Relaxed structures: PbNbF6

In PbNbF6, one Nb atom in 4 was replaced by V, Ta or Bi. All runs used one cell of 32 atoms, in which the atoms and the lattice relaxed.

V substituting for Nb in PbNbF6 (Fm-3m), 1 in 4, spin-polarized, relaxed in r2SCAN (doubtful: the cells may differ in a second way, such as a distortion that only some of them made, so their differences needn't come from the stated change):
{"group": "C2/m", "cell": {"a": 11.752, "b": 12.542, "c": 8.378, "beta": 90.92}, "sites": [["F", "4i", 0.0414, 0.5, 0.778], ["F", "4i", 0.064, 0, 0.7826], ["F", "8j", 0.1046, 0.1121, 0.0668], ["F", "8j", 0.1137, 0.39, 0.0408], ["F", "8j", 0.1415, 0.3596, 0.4431], ["F", "8j", 0.1418, 0.1365, 0.4349], ["F", "8j", 0.184, 0.2455, 0.7138], ["Nb", "2a", 0, 0, 0], ["Nb", "4f", 0.25, 0.25, 0.5], ["Pb", "2c", 0, 0, 0.5], ["Pb", "2d", 0, 0.5, 0.5], ["Pb", "4e", 0.25, 0.25, 0], ["V", "2b", 0, 0.5, 0]]}

V substituting for Nb in PbNbF6 (Fm-3m), 1 in 4, spin-polarized, relaxed in PBEsol:
{"group": "C2/m", "cell": {"a": 12.225, "b": 12.388, "c": 8.602, "beta": 90.24}, "sites": [["F", "4i", 0.0012, 0.5, 0.7228], ["F", "4i", 0.0452, 0, 0.7209], ["F", "8j", 0.1054, 0.1126, 0.4524], ["F", "8j", 0.1114, 0.3901, 0.4993], ["F", "8j", 0.1385, 0.1398, 0.0526], ["F", "8j", 0.1395, 0.3603, 0.0034], ["F", "8j", 0.2192, 0.2237, 0.7795], ["Nb", "2c", 0, 0, 0.5], ["Nb", "4e", 0.25, 0.25, 0], ["Pb", "2a", 0, 0, 0], ["Pb", "2b", 0, 0.5, 0], ["Pb", "4f", 0.25, 0.25, 0.5], ["V", "2d", 0, 0.5, 0.5]]}

Ta substituting for Nb in PbNbF6 (Fm-3m), 1 in 4, relaxed in r2SCAN:
{"group": "Pm-3m", "cell": {"a": 8.882}, "sites": [["F", "6e", 0, 0, 0.2775], ["F", "6f", 0.2813, 0.5, 0.5], ["F", "12h", 0, 0.2249, 0.5], ["Nb", "3d", 0, 0, 0.5], ["Pb", "1a", 0, 0, 0], ["Pb", "3c", 0, 0.5, 0.5], ["Ta", "1b", 0.5, 0.5, 0.5]]}

Ta substituting for Nb in PbNbF6 (Fm-3m), 1 in 4, relaxed in PBEsol:
{"group": "Pm-3m", "cell": {"a": 8.857}, "sites": [["F", "6e", 0, 0, 0.2772], ["F", "6f", 0.2805, 0.5, 0.5], ["F", "12h", 0, 0.2242, 0.5], ["Nb", "3d", 0, 0, 0.5], ["Pb", "1a", 0, 0, 0], ["Pb", "3c", 0, 0.5, 0.5], ["Ta", "1b", 0.5, 0.5, 0.5]]}

Bi substituting for Nb in PbNbF6 (Fm-3m), 1 in 4, relaxed in r2SCAN (doubtful: the cells may differ in a second way, such as a distortion that only some of them made, so their differences needn't come from the stated change):
{"group": "R-3", "cell": {"a": 12.439, "c": 15.589}, "sites": [["Bi", "3a", 0, 0, 0], ["F", "18f", 0.0089, 0.7369, 0.2745], ["F", "18f", 0.0296, 0.1609, 0.9156], ["F", "18f", 0.0319, 0.2448, 0.2522], ["F", "18f", 0.0916, 0.9056, 0.4088], ["Nb", "9e", 0, 0.5, 0], ["Pb", "3b", 0, 0, 0.5], ["Pb", "9d", 0, 0.5, 0.5]]}

Bi substituting for Nb in PbNbF6 (Fm-3m), 1 in 4, relaxed in PBEsol:
{"group": "R-3", "cell": {"a": 12.459, "c": 15.527}, "sites": [["Bi", "3a", 0, 0, 0], ["F", "18f", 0.01, 0.7388, 0.2733], ["F", "18f", 0.0315, 0.2471, 0.2522], ["F", "18f", 0.0337, 0.1616, 0.9158], ["F", "18f", 0.0922, 0.9064, 0.4082], ["Nb", "9e", 0, 0.5, 0], ["Pb", "3b", 0, 0, 0.5], ["Pb", "9d", 0, 0.5, 0.5]]}
